Relaxed point defects in GaAlTe2 (P63mc)

Each is one defect in a periodic cell, named by the atoms that it adds and removes. Nearby atoms may have rearranged, and its site needn't be the most stable one. Unless it was free, the lattice is the bulk crystal's, which may come from another functional.

Te in place of one Al atom (Al13Ga14Te29, charge -2, atomic moments summing to 0.6 μB), relaxed in r2SCAN+rVV10:
56
Lattice="8.1553 7.0627 0 -2.0388 10.5941 0 0 0 17.0559" pbc="T T T"
Te 0.263 9.314 1.211
Te -0.051 2.408 1.548
Te 5.895 5.842 1.495
Te 4.089 9.447 1.905
Te 1.978 12.948 1.91
Te 6.053 13.043 1.905
Te 1.908 5.94 1.99
Al 1.832 3.472 2.937
Al 1.834 10.496 2.905
Al 6.245 10.58 2.935
Al 4.097 7.01 2.984
Al -0.194 7.461 3.018
Al 4.01 14.317 3.016
Te 6.214 16.898 3.726
Ga 1.9 3.42 5.429
Ga 1.846 10.474 5.422
Ga 6.136 10.549 5.419
Ga 4.12 6.986 5.486
Ga -0.009 7.155 5.489
Ga 3.986 14.193 5.495
Ga 6.037 17.461 6.187
Te 4.036 9.421 6.642
Te 2.019 5.812 6.685
Te 1.958 12.855 6.661
Te 6.084 12.947 6.67
Te -0.076 2.353 6.929
Te 5.889 5.746 7.118
Te 0.115 9.304 7.124
Te 4.088 4.65 10.321
Te 0.033 4.705 10.301
Te 2.122 8.214 10.323
Te 6.171 8.237 10.319
Te 0.051 11.752 10.329
Te 4.123 11.75 10.298
Te 6.151 15.283 10.339
Al 2.053 3.511 11.589
Al 4.163 7.007 11.559
Al 0.072 7.053 11.567
Al -1.982 10.584 11.584
Al 2.108 10.569 11.581
Al 6.171 10.593 11.58
Al 4.111 14.093 11.576
Ga 0.077 7.047 14.035
Ga 4.176 7.018 14.013
Ga 4.117 14.105 14.048
Ga 2.062 3.523 14.054
Ga -1.972 10.592 14.061
Ga 2.107 10.57 14.058
Ga 6.185 10.599 14.06
Te 0.04 4.73 15.345
Te 4.099 4.681 15.314
Te 2.141 8.192 15.288
Te 6.16 8.234 15.309
Te 0.059 11.771 15.322
Te 4.126 11.76 15.334
Te 6.157 15.281 15.29

One interstitial Al atom (Al33Ga32Te64, charge +2, atomic moments summing to 0.5 μB), relaxed in r2SCAN+rVV10:
129
Lattice="16.3107 0 0 8.1553 14.1255 0 0 0 17.0559" pbc="T T T"
Te 8.15 2.348 1.767
Te 4.075 2.352 1.774
Te 12.223 2.356 1.771
Te 6.109 5.885 1.766
Te 10.192 5.886 1.766
Te 14.271 5.886 1.784
Te 18.34 5.885 1.787
Te 8.152 9.412 1.769
Te 12.232 9.418 1.785
Te 16.307 9.417 1.789
Te 20.382 9.418 1.786
Te 14.264 12.941 1.787
Te 18.346 12.943 1.785
Te 16.306 2.317 1.878
Te 10.161 12.964 1.88
Te 22.45 12.964 1.87
Al 8.149 0.002 3.038
Al 6.124 3.537 3.025
Al 10.174 3.538 3.026
Al 8.149 7.047 3.024
Al 4.078 7.058 3.037
Al 12.222 7.058 3.038
Al 4.116 0.028 3.067
Al 12.184 0.029 3.059
Al 2.081 3.553 3.064
Al 14.217 3.554 3.059
Al 16.305 7.067 3.052
Al 6.117 10.541 3.06
Al 10.185 10.538 3.063
Al 14.271 10.59 3.055
Al 18.342 10.591 3.052
Al 24.457 14.122 3.227
Ga 4.073 -0.001 5.545
Ga 8.147 -0.001 5.514
Ga 6.116 3.532 5.503
Ga 10.179 3.532 5.503
Ga 14.264 3.534 5.538
Ga 18.344 3.531 5.543
Ga 8.148 7.055 5.502
Ga 12.224 7.06 5.514
Ga 16.305 7.067 5.526
Ga 20.384 7.059 5.513
Ga 10.187 10.587 5.542
Ga 14.269 10.591 5.529
Ga 18.341 10.589 5.527
Ga 22.421 10.589 5.54
Ga 20.381 14.124 5.538
Ga 24.457 14.122 5.676
Te 4.082 2.361 6.79
Te 8.147 2.353 6.779
Te 12.215 2.36 6.784
Te 16.3 2.387 6.837
Te 6.111 5.881 6.777
Te 10.184 5.883 6.777
Te 14.262 5.89 6.79
Te 18.345 5.889 6.791
Te 8.148 9.4 6.79
Te 12.229 9.409 6.794
Te 16.306 9.416 6.802
Te 20.38 9.408 6.791
Te 10.214 12.927 6.839
Te 14.271 12.947 6.796
Te 18.338 12.947 6.788
Te 22.388 12.927 6.838
Te 2.099 1.212 10.231
Te 14.224 1.214 10.236
Te 8.162 11.71 10.236
Te 6.13 1.18 10.311
Te 10.19 1.181 10.307
Te 4.088 4.719 10.309
Te 8.161 4.712 10.296
Te 12.232 4.722 10.303
Te 16.316 4.728 10.296
Te 6.118 8.234 10.311
Te 10.205 8.233 10.309
Te 14.28 8.244 10.317
Te 18.357 8.244 10.318
Te 12.252 11.766 10.298
Te 16.319 11.776 10.318
Te 20.381 11.766 10.296
Al 0.007 0.004 11.297
Al 14.278 3.548 11.529
Al 18.352 3.543 11.53
Al 10.21 10.593 11.531
Al 22.424 10.595 11.531
Al 12.243 14.122 11.532
Al 20.387 14.122 11.528
Al 8.162 0.001 11.57
Al 6.127 3.538 11.556
Al 10.196 3.539 11.554
Al 4.081 7.067 11.572
Al 8.162 7.06 11.556
Al 12.244 7.068 11.569
Al 16.318 7.074 11.57
Al 14.287 10.595 11.57
Al 18.35 10.594 11.573
Ga 0.011 0.007 13.74
Ga 6.126 3.536 14.031
Ga 10.195 3.538 14.03
Ga 14.294 3.649 14.015
Ga 18.334 3.641 14.017
Ga 8.161 7.057 14.031
Ga 12.251 7.072 14.047
Ga 10.306 10.554 14.017
Ga 14.306 10.585 14.05
Ga 22.328 10.555 14.016
Ga 12.321 14.058 14.018
Ga 16.316 14.117 14.048
Ga 20.306 14.056 14.014
Ga 16.319 7.095 14.051
Ga 20.381 7.07 14.05
Ga 18.332 10.581 14.053
Te 2.003 1.157 15.171
Te 14.32 1.157 15.157
Te 8.161 11.827 15.158
Te 6.119 1.185 15.322
Te 10.202 1.188 15.321
Te 4.084 4.706 15.323
Te 8.16 4.71 15.319
Te 12.235 4.709 15.325
Te 16.316 4.74 15.349
Te 6.128 8.241 15.322
Te 10.194 8.241 15.324
Te 14.279 8.245 15.337
Te 18.355 8.243 15.342
Te 12.264 11.761 15.347
Te 16.318 11.776 15.338
Te 20.373 11.763 15.349
Al 16.309 0.003 16.877
